Relaxed structures: C2/m CuAl(001) on Fm-3m LaH2(111)

5 cells of CuAl(001) on 9 of LaH2(111), with [150] along [10-1]; the film is strained by +2.2% and +0.5% in the plane and −0.7% along its normal. The learned potential PET-MAD placed the film on the substrate, for up to three pairs of terminations. DFT then relaxed up to 6 Å on each side of the interface, with the rest of the substrate held and the rest of the film rigid, and the same atoms of each slab alone.

The strained slab of C2/m CuAl(001) alone (75 Al and 75 Cu atoms), relaxed in r2SCAN+rVV10:
150
Lattice="11.9871 0 0 -5.9935 10.3811 0 0 0 28.8" pbc="T T F"
Cu 5.253 1.03 6.924
Cu 2.69 1.333 6.885
Cu 8.849 3.107 6.924
Cu 6.286 3.409 6.885
Cu 0.458 5.183 6.924
Cu -2.105 5.485 6.885
Cu 4.054 7.259 6.924
Cu 1.491 7.561 6.885
Cu -4.337 9.335 6.924
Cu 5.087 9.637 6.885
Al 0.599 0.801 7.88
Al 9.933 1.237 7.937
Al 4.195 2.877 7.88
Al 1.542 3.313 7.937
Al 7.792 4.954 7.88
Al 5.138 5.389 7.937
Al -0.599 7.03 7.88
Al -3.253 7.465 7.937
Al 2.997 9.106 7.88
Al 0.343 9.541 7.937
Al 7.233 1.756 8.29
Al -1.158 3.832 8.29
Al 2.438 5.909 8.29
Al 6.034 7.985 8.29
Al -2.357 10.061 8.29
Cu 2.461 1.73 9.638
Cu 6.057 3.806 9.638
Cu -2.334 5.882 9.638
Cu 1.262 7.958 9.638
Cu 4.858 10.035 9.638
Cu 8.242 0.024 9.684
Cu -0.149 2.1 9.684
Cu 3.447 4.176 9.684
Cu 7.043 6.253 9.684
Cu -1.348 8.329 9.684
Al 1.022 0.063 10.887
Al 9.659 1.727 10.868
Cu 7.139 1.934 10.899
Al 4.618 2.139 10.887
Al 1.268 3.803 10.868
Cu -1.252 4.01 10.899
Al 8.214 4.215 10.887
Al 4.864 5.88 10.868
Cu 2.345 6.087 10.899
Al -0.177 6.291 10.887
Al -3.527 7.956 10.868
Cu 5.941 8.163 10.899
Al 3.42 8.368 10.887
Al 0.07 10.032 10.868
Cu -2.45 10.239 10.899
Cu 8.244 0.036 12.176
Cu 2.466 1.72 12.231
Cu -0.147 2.112 12.176
Cu 6.062 3.796 12.231
Cu 3.449 4.188 12.176
Cu -2.329 5.872 12.231
Cu 7.045 6.264 12.176
Cu 1.267 7.948 12.231
Cu -1.346 8.341 12.176
Cu 4.863 10.025 12.231
Al 7.118 1.995 13.481
Al -1.273 4.071 13.481
Al 2.324 6.148 13.481
Al 5.92 8.224 13.481
Al -2.471 10.3 13.481
Al 9.92 1.277 13.687
Al 1.529 3.353 13.687
Al 5.125 5.429 13.687
Al -3.266 7.505 13.687
Al 0.33 9.581 13.687
Al 0.734 0.556 13.894
Al 4.33 2.633 13.894
Al 7.926 4.709 13.894
Al -0.465 6.785 13.894
Al 3.131 8.861 13.894
Cu 5.388 0.832 15.143
Cu 8.984 2.908 15.143
Cu 0.593 4.984 15.143
Cu 4.189 7.06 15.143
Cu -4.202 9.137 15.143
Cu 8.001 0.44 15.198
Cu -0.39 2.516 15.198
Cu 3.206 4.592 15.198
Cu 6.802 6.668 15.198
Cu -1.589 8.744 15.198
Al 3.231 0.405 16.442
Al 6.827 2.481 16.442
Al -1.564 4.558 16.442
Al 2.033 6.634 16.442
Al 5.629 8.71 16.442
Cu 0.712 0.616 16.471
Al 10.178 0.829 16.501
Cu 4.309 2.692 16.471
Al 1.787 2.905 16.501
Cu 7.905 4.768 16.471
Al 5.383 4.981 16.501
Cu -0.486 6.845 16.471
Al -3.007 7.057 16.501
Cu 3.11 8.921 16.471
Al 0.589 9.134 16.501
Cu 8.013 0.425 17.771
Cu 5.406 0.786 17.751
Cu -0.378 2.502 17.771
Cu 9.002 2.863 17.751
Cu 3.218 4.578 17.771
Cu 0.612 4.939 17.751
Cu 6.814 6.654 17.771
Cu 4.208 7.015 17.751
Cu -1.577 8.73 17.771
Cu -4.183 9.091 17.751
Al 0.681 0.662 18.982
Al 4.277 2.738 18.982
Al 7.873 4.814 18.982
Al -0.518 6.891 18.982
Al 3.078 8.967 18.982
Al 7.063 2.068 19.224
Al -1.328 4.144 19.224
Al 2.269 6.22 19.224
Al 5.865 8.296 19.224
Al -2.526 10.373 19.224
Al 9.885 1.333 19.462
Al 1.494 3.409 19.462
Al 5.091 5.486 19.462
Al -3.3 7.562 19.462
Al 0.296 9.638 19.462
Cu 5.119 1.281 20.813
Cu 2.553 1.571 20.782
Cu 8.715 3.358 20.813
Cu 6.149 3.647 20.782
Cu 0.324 5.434 20.813
Cu -2.241 5.723 20.782
Cu 3.92 7.51 20.813
Cu 1.355 7.799 20.782
Cu -4.471 9.586 20.813
Cu 4.951 9.875 20.782
Al 0.313 1.3 21.765
Al 3.909 3.377 21.765
Al 7.505 5.453 21.765
Al -0.886 7.529 21.765
Al 2.71 9.605 21.765
Cu 9.824 1.437 21.926
Al 7.332 1.599 21.938
Cu 1.433 3.513 21.926
Al -1.059 3.675 21.938
Cu 5.029 5.589 21.926
Al 2.537 5.751 21.938
Cu -3.362 7.666 21.926
Al 6.134 7.827 21.938
Cu 0.234 9.742 21.926
Al -2.257 9.903 21.938

The interface (75 Al, 75 Cu, 72 H and 36 La atoms), relaxed in r2SCAN+rVV10:
258
Lattice="11.9871 0 0 -5.9935 10.3811 0 0 0 43.2" pbc="T T F"
H -0.004 2.307 7.606
H 3.992 2.307 7.606
H 7.988 2.307 7.606
H -2.001 5.767 7.606
H 1.994 5.767 7.606
H 5.99 5.767 7.606
H -3.999 9.227 7.606
H -0.004 9.227 7.606
H 3.992 9.227 7.606
La 1.997 3.458 8.499
La 5.992 3.458 8.499
La 9.988 3.458 8.499
La -0.001 6.918 8.499
La 3.994 6.918 8.499
La 7.99 6.918 8.499
La -1.999 10.379 8.499
La 1.997 10.379 8.499
La 5.992 10.379 8.499
H 1.988 1.149 9.218
H 5.984 1.149 9.218
H 9.98 1.149 9.218
H -0.01 4.609 9.218
H 3.986 4.609 9.218
H 7.982 4.609 9.218
H -2.007 8.07 9.218
H 1.988 8.07 9.218
H 5.984 8.07 9.218
H 0 0.002 10.84
H 3.995 0.002 10.84
H 7.991 0.002 10.84
H -1.998 3.462 10.84
H 1.997 3.462 10.84
H 5.993 3.462 10.84
H -3.996 6.923 10.84
H -0.001 6.923 10.84
H 3.995 6.923 10.84
La 2 1.153 11.689
La 5.996 1.153 11.689
La 9.991 1.153 11.689
La 0.002 4.613 11.689
La 3.998 4.613 11.689
La 7.993 4.613 11.689
La -1.996 8.074 11.689
La 2 8.074 11.689
La 5.996 8.074 11.689
H 0 2.307 12.507
H 3.996 2.307 12.507
H 7.991 2.307 12.507
H -1.998 5.767 12.507
H 1.998 5.767 12.507
H 5.993 5.767 12.507
H -3.996 9.228 12.507
H 0 9.228 12.507
H 3.996 9.228 12.507
H 1.998 1.153 14.139
H 5.994 1.153 14.139
H 9.989 1.153 14.139
H 0 4.614 14.139
H 3.996 4.614 14.139
H 7.991 4.614 14.139
H -1.998 8.074 14.139
H 1.998 8.074 14.139
H 5.993 8.074 14.139
La 0.038 2.331 14.942
La 3.98 2.304 14.911
La 7.982 2.271 14.938
La -2.011 5.785 14.915
La 1.987 5.757 14.906
La 6 5.772 14.922
La -3.991 9.212 14.92
La 0.041 9.25 14.93
La 3.96 9.242 14.937
H 11.975 0.009 15.711
H 5.985 3.449 15.728
H 9.985 3.445 15.703
H 0.002 6.928 15.671
H 3.977 6.919 15.705
H -1.988 10.379 15.671
H 2.023 3.477 15.84
H -3.994 6.918 15.848
H 8.002 0.009 15.876
H 4.03 2.273 17.332
H -2.071 5.793 17.35
H 1.99 5.799 17.324
H 7.976 2.179 17.416
H 0.106 2.362 17.416
H 7.972 4.593 17.442
H 5.931 5.727 17.426
H 5.968 8.067 17.38
H -4.008 9.145 17.353
H 0.066 9.26 17.39
H 3.876 9.285 17.415
La -1.947 3.483 18.148
La -0.121 6.919 18.08
La 3.968 6.945 18.131
La -2.05 10.253 18.08
La 0.042 0.028 18.154
H 10.009 1.163 18.219
La 6.003 3.423 18.169
H 4.058 4.648 18.298
La 2.11 3.515 18.356
La 7.916 6.875 18.417
H -2.107 7.996 18.386
La 8.05 0.04 18.627
H 2.097 1.218 18.751
H 0.119 4.656 18.775
H 1.865 8.008 18.819
H 5.855 1.062 18.854
Cu 2.575 1.185 20.391
Cu 0.311 5.105 20.425
Cu 1.555 7.485 20.422
Cu 5.242 1.062 20.456
Cu 8.673 3.081 20.608
Cu -2.176 5.36 20.563
Cu -4.435 9.269 20.569
Cu 5.02 9.418 20.613
Cu 3.982 7.288 20.811
Cu 6.311 3.239 20.854
Al 3.969 2.96 21.54
Al -0.744 7.132 21.544
Al 0.405 0.895 21.627
Cu 9.91 1.107 21.601
Al 2.536 5.434 21.556
Cu 0.295 9.4 21.589
Al -2.205 9.648 21.573
Cu 1.477 3.163 21.658
Al -1.036 3.379 21.663
Al 7.626 5.121 21.65
Cu 5.09 5.244 21.681
Cu -3.248 7.355 21.71
Al 6.243 7.513 21.698
Al 7.409 1.26 21.805
Al 2.799 9.257 21.75
Cu 2.579 1.279 22.949
Cu 5.207 0.917 23.002
Cu 0.405 5.053 22.988
Cu 1.4 7.514 22.976
Cu 8.809 2.997 23.075
Cu -2.198 5.471 23.067
Cu 4.031 7.11 23.15
Cu -4.352 9.211 23.066
Cu 4.991 9.603 23.087
Cu 6.161 3.427 23.195
Al 9.864 1.182 24.247
Al 1.445 3.241 24.245
Al 0.274 9.477 24.216
Al 5.053 5.343 24.324
Al -3.316 7.426 24.294
Al 4.21 2.539 24.447
Al 0.692 0.476 24.483
Al 7.89 4.644 24.507
Al -0.515 6.715 24.452
Al 3.054 8.76 24.511
Al 7.081 1.79 24.71
Al -1.29 3.889 24.688
Al 2.27 5.944 24.663
Al 5.922 8.051 24.716
Al -2.489 10.127 24.665
Cu 8.131 0.024 25.936
Cu -0.26 2.1 25.936
Cu 3.336 4.177 25.936
Cu 6.933 6.253 25.936
Cu -1.458 8.329 25.936
Cu 2.353 1.708 25.992
Cu 5.95 3.785 25.992
Cu -2.441 5.861 25.992
Cu 1.155 7.937 25.992
Cu 4.751 10.013 25.992
Al 9.571 1.674 27.235
Al 1.18 3.75 27.235
Al 4.776 5.826 27.235
Al -3.615 7.903 27.235
Al -0.019 9.979 27.235
Al 0.934 0.021 27.295
Cu 7.052 1.885 27.265
Al 4.531 2.097 27.295
Cu -1.339 3.961 27.265
Al 8.127 4.174 27.295
Cu 2.257 6.037 27.265
Al -0.264 6.25 27.295
Cu 5.853 8.113 27.265
Al 3.332 8.326 27.295
Cu -2.538 10.19 27.265
Cu -0.239 2.062 28.538
Cu 3.358 4.138 28.538
Cu 6.954 6.214 28.538
Cu -1.437 8.291 28.538
Cu 2.159 10.367 28.538
Cu 2.374 1.67 28.593
Cu 5.97 3.746 28.593
Cu -2.421 5.822 28.593
Cu 1.175 7.898 28.593
Cu 4.771 9.975 28.593
Al 7.027 1.945 29.844
Al -1.364 4.021 29.844
Al 2.232 6.098 29.844
Al 5.828 8.174 29.844
Al -2.563 10.25 29.844
Al 9.828 1.227 30.049
Al 1.437 3.303 30.049
Al 5.034 5.379 30.049
Al -3.358 7.455 30.049
Al 0.239 9.531 30.049
Al 0.642 0.506 30.256
Al 4.239 2.583 30.256
Al 7.835 4.659 30.256
Al -0.556 6.735 30.256
Al 3.04 8.811 30.256
Cu 7.904 0.404 31.515
Cu 5.298 0.773 31.51
Cu -0.487 2.48 31.515
Cu 8.894 2.849 31.51
Cu 3.109 4.556 31.515
Cu 0.503 4.926 31.51
Cu 6.705 6.633 31.515
Cu 4.099 7.002 31.51
Cu -1.686 8.709 31.515
Cu -4.291 9.078 31.51
Al 3.129 0.376 32.783
Cu 0.605 0.588 32.782
Al 10.079 0.794 32.822
Al 6.725 2.452 32.783
Cu 4.201 2.664 32.782
Al 1.688 2.87 32.822
Al -1.666 4.528 32.783
Cu 7.798 4.74 32.782
Al 5.284 4.946 32.822
Al 1.93 6.604 32.783
Cu -0.594 6.816 32.782
Al -3.107 7.023 32.822
Al 5.526 8.681 32.783
Cu 3.003 8.893 32.782
Al 0.489 9.099 32.822
Cu 7.906 0.409 34.145
Cu 5.302 0.764 34.12
Cu -0.485 2.485 34.145
Cu 8.898 2.841 34.12
Cu 3.111 4.561 34.145
Cu 0.507 4.917 34.12
Cu 6.707 6.638 34.145
Cu 4.103 6.993 34.12
Cu -1.684 8.714 34.145
Cu -4.287 9.069 34.12
Al 0.607 0.58 35.361
Al 4.204 2.656 35.361
Al 7.8 4.732 35.361
Al -0.591 6.808 35.361
Al 3.005 8.885 35.361
Al 3.3 0.074 35.627
Al 9.897 1.107 35.634
Al 6.896 2.15 35.627
Al 1.506 3.183 35.634
Al -1.495 4.226 35.627
Al 5.102 5.259 35.634
Al 2.101 6.302 35.627
Al -3.289 7.335 35.634
Al 5.697 8.379 35.627
Al 0.307 9.412 35.634

The strained slab of C2/m CuAl(001) alone (75 Al and 75 Cu atoms), relaxed in r2SCAN+rVV10:
150
Lattice="11.9871 0 0 -5.9935 10.3811 0 0 0 28.8" pbc="T T F"
Cu 2.665 1.174 6.848
Cu 6.261 3.25 6.848
Cu -2.13 5.326 6.848
Cu 1.466 7.402 6.848
Cu 5.062 9.479 6.848
Cu 5.132 1.052 6.859
Cu 8.728 3.128 6.859
Cu 0.338 5.204 6.859
Cu 3.934 7.28 6.86
Cu -4.457 9.356 6.86
Al 0.404 0.939 7.843
Al 4 3.015 7.843
Al 7.596 5.091 7.844
Al -0.795 7.168 7.843
Al 2.801 9.244 7.843
Al 7.381 1.31 7.891
Al -1.01 3.387 7.891
Al 2.586 5.463 7.891
Al 6.182 7.539 7.892
Al -2.208 9.615 7.891
Cu 9.891 1.114 8.017
Cu 1.5 3.191 8.017
Cu 5.096 5.267 8.017
Cu -3.295 7.343 8.017
Cu 0.301 9.419 8.017
Cu 5.217 0.906 9.338
Cu 2.575 1.322 9.34
Cu 8.813 2.983 9.338
Cu 6.171 3.398 9.34
Cu 0.422 5.059 9.338
Cu -2.22 5.474 9.34
Cu 4.018 7.135 9.338
Cu 1.376 7.551 9.34
Cu -4.373 9.211 9.338
Cu 4.972 9.627 9.34
Al 9.844 1.19 10.578
Al 1.453 3.266 10.577
Al 5.049 5.342 10.578
Al -3.342 7.418 10.578
Al 0.254 9.495 10.578
Al 0.653 0.497 10.728
Al 4.249 2.573 10.728
Al 7.846 4.649 10.728
Al -0.546 6.725 10.728
Al 3.051 8.802 10.728
Al 7.087 1.802 10.936
Al -1.304 3.878 10.936
Al 2.292 5.954 10.936
Al 5.888 8.03 10.936
Al -2.503 10.107 10.936
Cu 8.125 0.023 12.217
Cu -0.266 2.099 12.217
Cu 3.33 4.176 12.217
Cu 6.926 6.252 12.217
Cu -1.465 8.328 12.217
Cu 2.347 1.707 12.273
Cu 5.943 3.783 12.273
Cu -2.448 5.86 12.273
Cu 1.148 7.936 12.273
Cu 4.744 10.012 12.273
Al 9.564 1.673 13.516
Cu 7.045 1.883 13.546
Al 1.173 3.749 13.516
Cu -1.346 3.96 13.546
Al 4.769 5.825 13.516
Cu 2.25 6.036 13.546
Al -3.622 7.902 13.516
Cu 5.846 8.112 13.546
Al -0.026 9.978 13.516
Cu -2.545 10.188 13.546
Al 0.928 0.02 13.576
Al 4.524 2.096 13.576
Al 8.12 4.173 13.576
Al -0.271 6.249 13.576
Al 3.325 8.325 13.576
Cu -0.245 2.061 14.82
Cu 3.351 4.137 14.82
Cu 6.947 6.213 14.82
Cu -1.444 8.29 14.82
Cu 2.152 10.366 14.82
Cu 2.367 1.669 14.874
Cu 5.963 3.745 14.874
Cu -2.428 5.821 14.874
Cu 1.169 7.897 14.874
Cu 4.765 9.973 14.874
Al 7.02 1.944 16.125
Al -1.371 4.02 16.125
Al 2.225 6.096 16.125
Al 5.821 8.173 16.125
Al -2.569 10.249 16.125
Al 9.822 1.225 16.33
Al 1.431 3.302 16.33
Al 5.027 5.378 16.33
Al -3.364 7.454 16.33
Al 0.232 9.53 16.33
Al 0.636 0.505 16.538
Al 4.232 2.581 16.538
Al 7.828 4.658 16.538
Al -0.563 6.734 16.538
Al 3.033 8.81 16.538
Cu 7.897 0.403 17.796
Cu 5.291 0.772 17.792
Cu -0.493 2.479 17.796
Cu 8.888 2.848 17.792
Cu 3.103 4.555 17.796
Cu 0.497 4.925 17.792
Cu 6.699 6.631 17.796
Cu 4.093 7.001 17.792
Cu -1.692 8.708 17.796
Cu -4.298 9.077 17.792
Al 3.122 0.375 19.064
Cu 0.598 0.587 19.063
Al 10.072 0.793 19.103
Al 6.718 2.451 19.064
Cu 4.195 2.663 19.063
Al 1.681 2.869 19.103
Al -1.673 4.527 19.064
Cu 7.791 4.739 19.063
Al 5.277 4.945 19.103
Al 1.923 6.603 19.064
Cu -0.6 6.815 19.063
Al -3.114 7.021 19.103
Al 5.52 8.68 19.064
Cu 2.996 8.891 19.063
Al 0.483 9.098 19.103
Cu 7.899 0.408 20.426
Cu 5.295 0.763 20.401
Cu -0.492 2.484 20.426
Cu 8.892 2.84 20.401
Cu 3.104 4.56 20.426
Cu 0.501 4.916 20.401
Cu 6.7 6.636 20.426
Cu 4.097 6.992 20.401
Cu -1.691 8.713 20.426
Cu -4.294 9.068 20.401
Al 0.601 0.579 21.642
Al 4.197 2.655 21.642
Al 7.793 4.731 21.642
Al -0.598 6.807 21.642
Al 2.998 8.884 21.642
Al 3.293 0.073 21.908
Al 9.89 1.105 21.916
Al 6.889 2.149 21.908
Al 1.499 3.182 21.916
Al -1.502 4.225 21.908
Al 5.096 5.258 21.916
Al 2.094 6.301 21.908
Al -3.296 7.334 21.916
Al 5.69 8.378 21.908
Al 0.301 9.41 21.916

The interface (75 Al, 75 Cu, 72 H and 36 La atoms), relaxed in r2SCAN+rVV10:
258
Lattice="11.9871 0 0 -5.9935 10.3811 0 0 0 43.2" pbc="T T F"
H -0.004 2.307 7.444
H 3.992 2.307 7.444
H 7.988 2.307 7.444
H -2.001 5.767 7.444
H 1.994 5.767 7.444
H 5.99 5.767 7.444
H -3.999 9.227 7.444
H -0.004 9.227 7.444
H 3.992 9.227 7.444
La 1.997 3.458 8.338
La 5.992 3.458 8.338
La 9.988 3.458 8.338
La -0.001 6.918 8.338
La 3.994 6.918 8.338
La 7.99 6.918 8.338
La -1.999 10.379 8.338
La 1.997 10.379 8.338
La 5.992 10.379 8.338
H 1.988 1.149 9.057
H 5.984 1.149 9.057
H 9.98 1.149 9.057
H -0.01 4.609 9.057
H 3.986 4.609 9.057
H 7.982 4.609 9.057
H -2.007 8.07 9.057
H 1.988 8.07 9.057
H 5.984 8.07 9.057
H 0 0.002 10.679
H 3.995 0.002 10.679
H 7.991 0.002 10.679
H -1.998 3.462 10.679
H 1.997 3.462 10.679
H 5.993 3.462 10.679
H -3.996 6.923 10.679
H -0.001 6.923 10.679
H 3.995 6.923 10.679
La 2 1.153 11.528
La 5.996 1.153 11.528
La 9.991 1.153 11.528
La 0.002 4.613 11.528
La 3.998 4.613 11.528
La 7.993 4.613 11.528
La -1.996 8.074 11.528
La 2 8.074 11.528
La 5.996 8.074 11.528
H 0 2.307 12.346
H 3.996 2.307 12.346
H 7.991 2.307 12.346
H -1.998 5.767 12.346
H 1.998 5.767 12.346
H 5.993 5.767 12.346
H -3.996 9.228 12.346
H 0 9.228 12.346
H 3.996 9.228 12.346
H 1.998 1.153 13.977
H 5.994 1.153 13.977
H 9.989 1.153 13.977
H 0 4.614 13.977
H 3.996 4.614 13.977
H 7.991 4.614 13.977
H -1.998 8.074 13.977
H 1.998 8.074 13.977
H 5.993 8.074 13.977
La 0.026 2.292 14.74
La -1.997 5.788 14.723
La -3.997 9.237 14.747
La 4.01 2.341 14.78
La 7.938 2.287 14.777
La 5.985 5.749 14.781
La 2.017 5.782 14.78
La 0.026 9.212 14.763
La 3.98 9.225 14.78
H 4.026 0.017 15.442
H 9.952 3.433 15.466
H 2.019 3.473 15.585
H 0.013 6.919 15.586
H 4.005 6.917 15.605
H 7.981 6.906 15.586
H 5.975 10.377 15.637
H 7.99 0.005 15.655
H 5.998 3.468 15.732
H 0.004 4.581 16.944
H -2.034 5.79 17.128
H 0.022 2.203 17.152
H 2.082 5.785 17.236
H 0.057 9.168 17.223
H -3.941 9.276 17.157
H 7.875 2.235 17.298
H 4.029 2.414 17.261
H 5.944 5.7 17.267
H 3.952 9.18 17.286
H 6.031 8.082 17.355
La 4.014 0.014 17.827
H 9.996 1.08 17.801
H 7.969 4.633 17.785
La -1.977 3.452 17.888
La 1.877 3.411 18.014
La -0.081 6.801 18.023
La -3.849 6.988 18.027
La 0.112 0.05 18.116
La 4.063 6.929 18.087
La 2.023 10.301 18.137
La 6.021 3.533 18.306
H 5.897 1.106 18.814
H 2.232 1.2 18.84
H -1.828 8.232 18.772
H 3.787 4.564 18.901
H 1.868 7.858 18.92
Cu 5.391 0.79 20.462
Al -0.427 2.63 20.522
Cu 0.629 4.953 20.503
Al -1.918 5.22 20.533
Al -1.764 8.804 20.531
Al 2.765 0.955 20.583
Al 3.156 4.772 20.611
Al 1.746 7.234 20.643
Cu -4.256 9.04 20.587
Cu 8.995 2.861 20.696
Al 6.592 6.729 20.677
Cu 4.162 6.956 20.997
Al 5.281 9.13 20.957
Al 7.875 0.689 21.061
Al 6.577 2.892 21.344
Cu 0.443 9.2 21.682
Cu 10.16 0.934 21.805
Cu 4.199 2.65 21.774
Cu 1.7 3.056 21.772
Cu -0.479 6.842 21.794
Cu -3.135 7.178 21.806
Cu 0.692 0.599 21.861
Cu 7.936 4.818 21.859
Cu 5.301 5.014 21.933
Cu 3.033 8.94 21.916
Al 5.398 0.846 23.059
Al 0.53 5 23.076
Al -4.245 9.161 23.121
Al 8.882 2.896 23.174
Al -0.256 2.268 23.316
Al -1.441 8.453 23.33
Al 3.331 4.318 23.359
Al 6.924 6.389 23.383
Al 4.114 7.217 23.362
Al -2.211 5.656 23.531
Al 8.21 0.038 23.557
Al 2.558 1.516 23.552
Al 1.296 7.737 23.571
Al 5.022 9.905 23.666
Al 6.11 3.652 23.799
Cu -1.185 3.869 24.833
Cu -2.392 10.089 24.821
Cu 9.82 1.431 24.925
Cu 7.191 1.762 24.872
Cu 1.425 3.486 24.869
Cu 5.003 5.572 24.925
Cu 2.376 5.939 24.856
Cu -3.357 7.625 24.863
Cu 6.023 8.022 24.884
Cu 0.195 9.726 24.909
Al 5.037 1.373 26.148
Al 8.633 3.449 26.148
Al 0.242 5.526 26.148
Al 3.838 7.602 26.148
Al -4.553 9.678 26.148
Cu 2.517 1.584 26.178
Al -0.004 1.797 26.208
Cu 6.114 3.66 26.178
Al 3.593 3.873 26.208
Cu -2.277 5.736 26.178
Al 7.189 5.949 26.208
Cu 1.319 7.812 26.178
Al -1.202 8.025 26.208
Cu 4.915 9.889 26.178
Al 2.394 10.101 26.208
Cu 9.827 1.369 27.507
Cu 7.214 1.761 27.452
Cu 1.436 3.445 27.507
Cu -1.177 3.837 27.452
Cu 5.032 5.521 27.507
Cu 2.419 5.914 27.452
Cu -3.359 7.597 27.507
Cu 6.016 7.99 27.452
Cu 0.237 9.674 27.507
Cu -2.375 10.066 27.452
Al 2.493 1.644 28.757
Al 6.089 3.72 28.757
Al -2.302 5.797 28.757
Al 1.294 7.873 28.757
Al 4.89 9.949 28.757
Al 5.294 0.926 28.962
Al 8.89 3.002 28.962
Al 0.499 5.078 28.962
Al 4.095 7.154 28.962
Al -4.296 9.23 28.962
Al 8.095 0.205 29.17
Al -0.296 2.282 29.17
Al 3.3 4.358 29.17
Al 6.897 6.434 29.17
Al -1.494 8.51 29.17
Cu 0.762 0.481 30.419
Cu 4.359 2.557 30.419
Cu 7.955 4.633 30.419
Cu -0.436 6.71 30.419
Cu 3.16 8.786 30.419
Cu 3.375 0.089 30.474
Cu 6.972 2.165 30.474
Cu -1.419 4.241 30.474
Cu 2.177 6.317 30.474
Cu 5.773 8.394 30.474
Al 10.584 0.073 31.735
Cu 8.069 0.27 31.738
Al 2.192 2.15 31.735
Cu -0.321 2.346 31.738
Al 5.789 4.226 31.735
Cu 3.275 4.422 31.738
Al -2.602 6.302 31.735
Cu 6.871 6.498 31.738
Al 0.994 8.378 31.735
Cu -1.52 8.575 31.738
Al 5.56 0.465 31.778
Al 9.156 2.541 31.778
Al 0.765 4.617 31.778
Al 4.361 6.694 31.778
Al -4.03 8.77 31.778
Cu 3.371 0.104 32.964
Cu 0.766 0.463 32.994
Cu 6.967 2.181 32.964
Cu 4.362 2.539 32.994
Cu -1.424 4.257 32.964
Cu 7.958 4.615 32.994
Cu 2.172 6.333 32.964
Cu -0.433 6.692 32.994
Cu 5.769 8.409 32.964
Cu 3.163 8.768 32.994
Al 7.982 0.41 34.321
Al -0.409 2.486 34.321
Al 3.187 4.563 34.321
Al 6.783 6.639 34.321
Al -1.608 8.715 34.321
Al 5.26 0.974 34.697
Al 2.572 1.482 34.696
Al 8.856 3.05 34.697
Al 6.168 3.558 34.696
Al 0.465 5.126 34.697
Al -2.223 5.634 34.696
Al 4.061 7.203 34.697
Al 1.374 7.71 34.696
Al -4.33 9.279 34.697
Al 4.97 9.786 34.696
Cu 9.925 1.201 35.737
Cu 1.534 3.277 35.737
Cu 5.13 5.353 35.737
Cu -3.261 7.429 35.737
Cu 0.335 9.506 35.737
Cu 0.532 0.862 35.783
Cu 4.128 2.938 35.783
Cu 7.724 5.014 35.783
Cu -0.667 7.09 35.783
Cu 2.93 9.166 35.783
